Relaxed structures: Fm-3m Al(110) on P63/mmc TiSe(10-10)

10 cells of Al(110) on 5 of TiSe(10-10), with [3-32] along [2-423]; the film is strained by +3.0% and +0.1% in the plane and −0.8% along its normal. The learned potential PET-MAD placed the film on the substrate, for up to three pairs of terminations. DFT then relaxed up to 6 Å on each side of the interface, with the rest of the substrate held and the rest of the film rigid, and the same atoms of each slab alone.

The interface (Al90Se40Ti40), relaxed in r2SCAN+rVV10:
170
Lattice="-6.8294 6.7532 0 -10.2441 -6.7532 0 0 0 38.4" pbc="T T F"
Se -10.245 -5.066 7.373
Se -13.66 1.687 7.373
Se -10.245 1.687 7.373
Se -6.831 1.687 7.373
Se -3.416 1.687 7.373
Ti -11.953 -3.575 8.652
Ti -8.538 -3.575 8.652
Ti -15.369 0.195 8.654
Ti -11.954 0.195 8.654
Ti -8.539 0.195 8.654
Ti -5.125 0.195 8.654
Ti -1.71 0.195 8.654
Ti -11.953 3.178 8.652
Ti -8.538 3.178 8.652
Ti -5.123 3.178 8.652
Se -13.66 -1.688 9.238
Se -10.245 -1.688 9.238
Se -6.83 -1.688 9.238
Se -3.416 -1.688 9.238
Se -6.83 5.065 9.238
Se -8.541 -5.063 10.564
Se -11.956 1.69 10.564
Se -8.541 1.69 10.564
Se -5.126 1.69 10.564
Se -1.712 1.69 10.564
Ti -13.662 -3.335 11.36
Ti -10.247 -3.335 11.36
Ti -6.833 -3.335 11.36
Ti -13.662 -0.042 11.357
Ti -10.247 -0.042 11.357
Ti -6.833 -0.042 11.357
Ti -3.418 -0.042 11.357
Ti -10.247 3.418 11.36
Ti -6.833 3.418 11.36
Ti -6.833 6.711 11.357
Se -11.953 -1.686 12.366
Se -8.539 -1.686 12.366
Se -5.124 -1.686 12.366
Se -8.539 5.067 12.366
Se -5.124 5.067 12.366
Se -10.294 -5.019 13.4
Se -13.65 1.624 13.376
Se -6.79 1.637 13.402
Se -10.208 1.73 13.383
Se -3.432 1.717 13.394
Ti -8.428 -3.381 14.318
Ti -11.821 -0.001 14.347
Ti -5.228 -3.425 14.409
Ti -1.774 0.013 14.409
Ti -15.44 0.069 14.433
Ti -8.4 3.357 14.375
Ti -8.603 0.03 14.519
Ti -5 0.009 14.494
Ti -5.153 3.369 14.48
Ti -12.067 -3.379 14.557
Se -10.238 -1.765 15.327
Se -3.4 -1.811 15.335
Se -6.807 -1.656 15.295
Se -13.693 -1.566 15.343
Se -6.829 5.119 15.332
Se -8.667 -4.932 16.354
Se -11.862 1.616 16.358
Se -1.842 1.614 16.43
Se -8.394 1.767 16.405
Se -5.097 1.687 16.471
Ti -6.704 -3.429 17.105
Ti -3.53 -0.147 17.203
Ti -9.951 -0.002 17.173
Ti -6.706 3.484 17.248
Ti -10.228 -6.708 17.318
Ti -13.583 -3.227 17.27
Ti -6.856 -0.091 17.304
Ti -13.842 0.194 17.333
Ti -10.609 -3.393 17.395
Ti -10.226 3.283 17.454
Se -8.54 -1.946 18.124
Se -11.949 -1.337 18.146
Se -5.163 -1.841 18.287
Se -15.326 -1.549 18.306
Se -8.53 5.059 18.26
Al -10.833 -5.223 19.788
Al -7.223 -4.216 19.833
Al -9.52 1.517 19.794
Al -5.693 2.709 19.866
Al -4.522 0.23 19.969
Al -11.966 -2.792 20.135
Al -13.123 0.055 20.143
Al -6.752 5.615 20.145
Al -10.307 4.094 20.157
Al -8.447 -0.947 20.265
Al -3.23 2.16 21.321
Al -9.564 -3.275 21.366
Al -14.486 -1.942 21.389
Al -5.968 -1.949 21.366
Al -2.243 -0.487 21.392
Al -15.477 0.788 21.428
Al -6.901 0.804 21.354
Al -11.773 2.115 21.399
Al -7.949 3.429 21.385
Al -10.781 -0.556 21.462
Al -11.046 -5.264 22.727
Al -9.364 1.461 22.749
Al -7.27 -3.963 22.809
Al -4.58 0.113 22.8
Al -5.588 2.819 22.778
Al -12.072 -2.611 22.858
Al -8.306 -1.242 22.901
Al -13.129 0.099 22.892
Al -10.367 4.169 22.851
Al -6.629 5.518 22.852
Al -9.682 -3.273 24.208
Al -14.481 -1.92 24.215
Al -5.92 -1.921 24.206
Al -10.708 -0.561 24.23
Al -2.168 -0.548 24.202
Al -15.507 0.802 24.219
Al -6.953 0.8 24.211
Al -11.731 2.133 24.205
Al -3.2 2.131 24.204
Al -7.994 3.48 24.2
Al -11.055 -5.288 25.618
Al -7.298 -3.938 25.618
Al -12.079 -2.587 25.618
Al -8.323 -1.237 25.618
Al -13.103 0.114 25.618
Al -4.567 0.114 25.618
Al -9.347 1.465 25.618
Al -5.591 2.815 25.618
Al -10.372 4.166 25.618
Al -6.615 5.517 25.618
Al -9.691 -3.265 27.037
Al -14.471 -1.915 27.037
Al -5.935 -1.915 27.037
Al -10.715 -0.564 27.037
Al -2.178 -0.564 27.037
Al -15.496 0.787 27.037
Al -6.959 0.787 27.037
Al -11.74 2.137 27.037
Al -3.203 2.137 27.037
Al -7.983 3.488 27.037
Al -11.056 -5.292 28.393
Al -7.299 -3.941 28.393
Al -12.08 -2.591 28.393
Al -8.324 -1.24 28.393
Al -13.104 0.111 28.393
Al -4.568 0.111 28.393
Al -9.348 1.461 28.393
Al -5.592 2.812 28.393
Al -10.373 4.163 28.393
Al -6.616 5.513 28.393
Al -9.689 -3.269 29.858
Al -14.47 -1.918 29.858
Al -5.933 -1.918 29.858
Al -10.714 -0.568 29.858
Al -2.177 -0.568 29.858
Al -15.494 0.783 29.858
Al -6.958 0.783 29.858
Al -11.738 2.134 29.858
Al -3.201 2.134 29.858
Al -7.982 3.484 29.858
Al -11.054 -5.296 31.142
Al -7.298 -3.946 31.142
Al -12.078 -2.595 31.142
Al -8.322 -1.244 31.142
Al -13.103 0.106 31.142
Al -4.566 0.106 31.142
Al -9.346 1.457 31.142
Al -5.59 2.807 31.142
Al -10.371 4.158 31.142
Al -6.615 5.509 31.142

The strained slab of Fm-3m Al(110) alone (Al90), relaxed in r2SCAN+rVV10:
90
Lattice="-6.8294 6.7532 0 -10.2441 -6.7532 0 0 0 25.6" pbc="T T F"
Al -11.039 -5.268 7.178
Al -7.283 -3.917 7.178
Al -12.063 -2.567 7.178
Al -8.307 -1.216 7.178
Al -13.088 0.135 7.178
Al -4.551 0.135 7.178
Al -9.331 1.485 7.178
Al -5.575 2.836 7.178
Al -10.356 4.186 7.178
Al -6.599 5.537 7.178
Al -9.673 -3.242 8.497
Al -14.453 -1.891 8.497
Al -5.917 -1.891 8.497
Al -10.697 -0.54 8.497
Al -2.16 -0.541 8.497
Al -15.478 0.81 8.497
Al -6.941 0.81 8.497
Al -11.722 2.161 8.497
Al -3.185 2.161 8.497
Al -7.965 3.511 8.497
Al -11.039 -5.267 9.96
Al -7.282 -3.916 9.96
Al -12.063 -2.566 9.96
Al -8.307 -1.215 9.96
Al -13.087 0.136 9.96
Al -4.551 0.135 9.96
Al -9.331 1.486 9.96
Al -5.575 2.837 9.96
Al -10.356 4.187 9.96
Al -6.599 5.538 9.96
Al -9.673 -3.24 11.355
Al -14.453 -1.89 11.355
Al -5.917 -1.89 11.355
Al -10.697 -0.539 11.355
Al -2.16 -0.539 11.355
Al -15.478 0.812 11.355
Al -6.941 0.812 11.355
Al -11.722 2.162 11.355
Al -3.185 2.162 11.355
Al -7.965 3.513 11.355
Al -11.039 -5.265 12.796
Al -7.283 -3.914 12.796
Al -12.063 -2.564 12.796
Al -8.307 -1.213 12.796
Al -13.088 0.138 12.796
Al -4.551 0.138 12.796
Al -9.332 1.488 12.796
Al -5.575 2.839 12.796
Al -10.356 4.19 12.796
Al -6.6 5.54 12.796
Al -9.675 -3.242 14.215
Al -14.456 -1.891 14.215
Al -5.919 -1.891 14.215
Al -10.7 -0.54 14.215
Al -2.163 -0.54 14.215
Al -15.48 0.81 14.215
Al -6.943 0.81 14.215
Al -11.724 2.161 14.215
Al -3.187 2.161 14.215
Al -7.968 3.511 14.215
Al -11.04 -5.268 15.571
Al -7.284 -3.918 15.571
Al -12.064 -2.567 15.571
Al -8.308 -1.216 15.571
Al -13.089 0.134 15.571
Al -4.552 0.134 15.571
Al -9.333 1.485 15.571
Al -5.577 2.835 15.571
Al -10.357 4.186 15.571
Al -6.601 5.537 15.571
Al -9.674 -3.245 17.036
Al -14.454 -1.895 17.036
Al -5.918 -1.895 17.036
Al -10.698 -0.544 17.036
Al -2.161 -0.544 17.036
Al -15.479 0.806 17.036
Al -6.942 0.806 17.036
Al -11.723 2.157 17.036
Al -3.186 2.157 17.036
Al -7.966 3.508 17.036
Al -11.038 -5.273 18.32
Al -7.282 -3.922 18.32
Al -12.063 -2.572 18.32
Al -8.306 -1.221 18.32
Al -13.087 0.13 18.32
Al -4.55 0.13 18.32
Al -9.331 1.48 18.32
Al -5.575 2.831 18.32
Al -10.355 4.182 18.32
Al -6.599 5.532 18.32
